Relaxed structures from a DFT study of Ir(CH3C(O)CC(CH3)O)(acac)2 adsorbed on Ir(111)

They can include metastable forms and reference structures, such as a clean host or a free molecule. Learned potentials proposed many of the starting structures, and made any amorphous part.

A slab (C15H20Ir151O6), relaxed in rev-vdW-DF2 with the first 100 atoms held:
192
Lattice="13.643 0 0 -6.8215 11.8152 0 0 0 32.5" pbc="T T F"
Ir 1.364 0.788 6
Ir 4.093 0.788 6
Ir 6.821 0.788 6
Ir 9.55 0.788 6
Ir 12.279 0.788 6
Ir 0 3.151 6
Ir 2.729 3.151 6
Ir 5.457 3.151 6
Ir 8.186 3.151 6
Ir 10.914 3.151 6
Ir -1.364 5.514 6
Ir 1.364 5.514 6
Ir 4.093 5.514 6
Ir 6.822 5.514 6
Ir 9.55 5.514 6
Ir -2.729 7.877 6
Ir 0 7.877 6
Ir 2.729 7.877 6
Ir 5.457 7.877 6
Ir 8.186 7.877 6
Ir -4.093 10.24 6
Ir -1.364 10.24 6
Ir 1.364 10.24 6
Ir 4.093 10.24 6
Ir 6.822 10.24 6
Ir 0 0 8.228
Ir 2.729 0 8.228
Ir 5.457 0 8.228
Ir 8.186 0 8.228
Ir 10.914 0 8.228
Ir -1.364 2.363 8.228
Ir 1.364 2.363 8.228
Ir 4.093 2.363 8.228
Ir 6.822 2.363 8.228
Ir 9.55 2.363 8.228
Ir -2.729 4.726 8.228
Ir 0 4.726 8.228
Ir 2.729 4.726 8.228
Ir 5.457 4.726 8.228
Ir 8.186 4.726 8.228
Ir -4.093 7.089 8.228
Ir -1.364 7.089 8.228
Ir 1.364 7.089 8.228
Ir 4.093 7.089 8.228
Ir 6.821 7.089 8.228
Ir -5.457 9.452 8.228
Ir -2.729 9.452 8.228
Ir 0 9.452 8.228
Ir 2.729 9.452 8.228
Ir 5.457 9.452 8.228
Ir 0 1.575 10.456
Ir 2.729 1.575 10.456
Ir 5.457 1.575 10.456
Ir 8.186 1.575 10.456
Ir 10.914 1.575 10.456
Ir -1.364 3.938 10.456
Ir 1.364 3.938 10.456
Ir 4.093 3.938 10.456
Ir 6.822 3.938 10.456
Ir 9.55 3.938 10.456
Ir -2.729 6.301 10.456
Ir 0 6.301 10.456
Ir 2.729 6.301 10.456
Ir 5.457 6.301 10.456
Ir 8.186 6.301 10.456
Ir -4.093 8.665 10.456
Ir -1.364 8.665 10.456
Ir 1.364 8.665 10.456
Ir 4.093 8.665 10.456
Ir 6.821 8.665 10.456
Ir -5.457 11.027 10.456
Ir -2.729 11.027 10.456
Ir 0 11.027 10.456
Ir 2.729 11.027 10.456
Ir 5.457 11.027 10.456
Ir 1.364 0.788 12.684
Ir 4.093 0.788 12.684
Ir 6.821 0.788 12.684
Ir 9.55 0.788 12.684
Ir 12.279 0.788 12.684
Ir 0 3.151 12.684
Ir 2.729 3.151 12.684
Ir 5.457 3.151 12.684
Ir 8.186 3.151 12.684
Ir 10.914 3.151 12.684
Ir -1.364 5.514 12.684
Ir 1.364 5.514 12.684
Ir 4.093 5.514 12.684
Ir 6.822 5.514 12.684
Ir 9.55 5.514 12.684
Ir -2.729 7.877 12.684
Ir 0 7.877 12.684
Ir 2.729 7.877 12.684
Ir 5.457 7.877 12.684
Ir 8.186 7.877 12.684
Ir -4.093 10.24 12.684
Ir -1.364 10.24 12.684
Ir 1.364 10.24 12.684
Ir 4.093 10.24 12.684
Ir 6.822 10.24 12.684
Ir 0.004 0.004 14.92
Ir 8.192 0.001 14.887
Ir 10.921 0 14.884
Ir -1.351 2.364 14.934
Ir 1.347 2.358 14.925
Ir 4.085 2.363 14.892
Ir 6.821 2.364 14.891
Ir 9.551 2.388 14.928
Ir -2.724 4.728 14.913
Ir -0.015 4.732 14.93
Ir 2.715 4.726 14.897
Ir 5.453 4.722 14.883
Ir 8.183 4.726 14.908
Ir -1.359 7.091 14.904
Ir 1.351 7.084 14.897
Ir 4.092 7.087 14.893
Ir 6.83 7.08 14.91
Ir 5.488 9.431 14.933
Ir -2.731 9.451 14.907
Ir 0.007 9.451 14.892
Ir 2.734 9.45 14.886
Ir -4.097 11.812 14.89
Ir -1.361 11.813 14.886
Ir -4.085 7.077 14.961
Ir 8.201 9.424 14.959
Ir 10.886 1.53 17.061
Ir 2.737 1.573 17.077
Ir 5.452 1.576 17.08
Ir 8.168 1.558 17.08
Ir -1.373 3.915 17.12
Ir 4.08 3.935 17.078
Ir 6.78 3.914 17.069
Ir 9.503 3.926 17.118
Ir 1.377 3.96 17.078
Ir -2.702 6.285 17.092
Ir 2.717 6.3 17.084
Ir 5.406 6.273 17.062
Ir 8.166 6.277 17.141
Ir -4.055 8.691 17.148
Ir -1.341 8.707 17.088
Ir 1.396 8.681 17.063
Ir 4.08 8.659 17.076
Ir -5.439 11.038 17.078
Ir 2.722 11.021 17.077
Ir 5.437 11.01 17.067
Ir -2.722 11.074 17.066
Ir 0.009 11.052 17.07
Ir -0.005 1.554 17.233
Ir 0.006 6.359 17.238
Ir 6.812 8.634 17.164
C -1.294 8.319 19.128
O 9.635 4.368 19.236
C 8.15 6.235 19.186
C -0.8 6.85 19.186
O 6.883 8.267 19.233
O -1.982 6.056 19.297
O -3.709 8.656 19.263
C -0.039 1.431 19.465
H 0.605 0.562 19.64
Ir -1.983 4.055 19.619
H -0.536 8.956 19.612
C 7.351 7.239 19.838
C -2.595 8.552 19.824
H 5.569 10.85 19.826
C 12.233 1.189 19.902
H 2.583 1.898 19.882
C 0.571 2.666 19.932
C 8.961 5.342 19.879
O 11.365 2.109 20.052
O -0.074 3.75 20.122
H 0.753 5.686 20.195
H 0.975 7.448 20.222
H 2.455 3.629 20.324
C 0.232 6.64 20.283
H 3.945 11.481 20.275
C 1.985 2.643 20.428
C 5.026 11.636 20.375
H -0.258 6.677 21.276
C 6.899 7.189 21.28
H 5.932 7.705 21.347
C -2.574 8.731 21.314
C 9.237 5.316 21.359
H 5.302 11.557 21.443
H 1.971 2.365 21.498
H 10.221 4.852 21.536
H -1.955 9.609 21.56
H 6.792 6.164 21.652
H -3.588 8.877 21.705
H 9.245 6.312 21.81
H -2.099 7.86 21.793
H 8.489 4.695 21.88
H 7.609 7.726 21.93
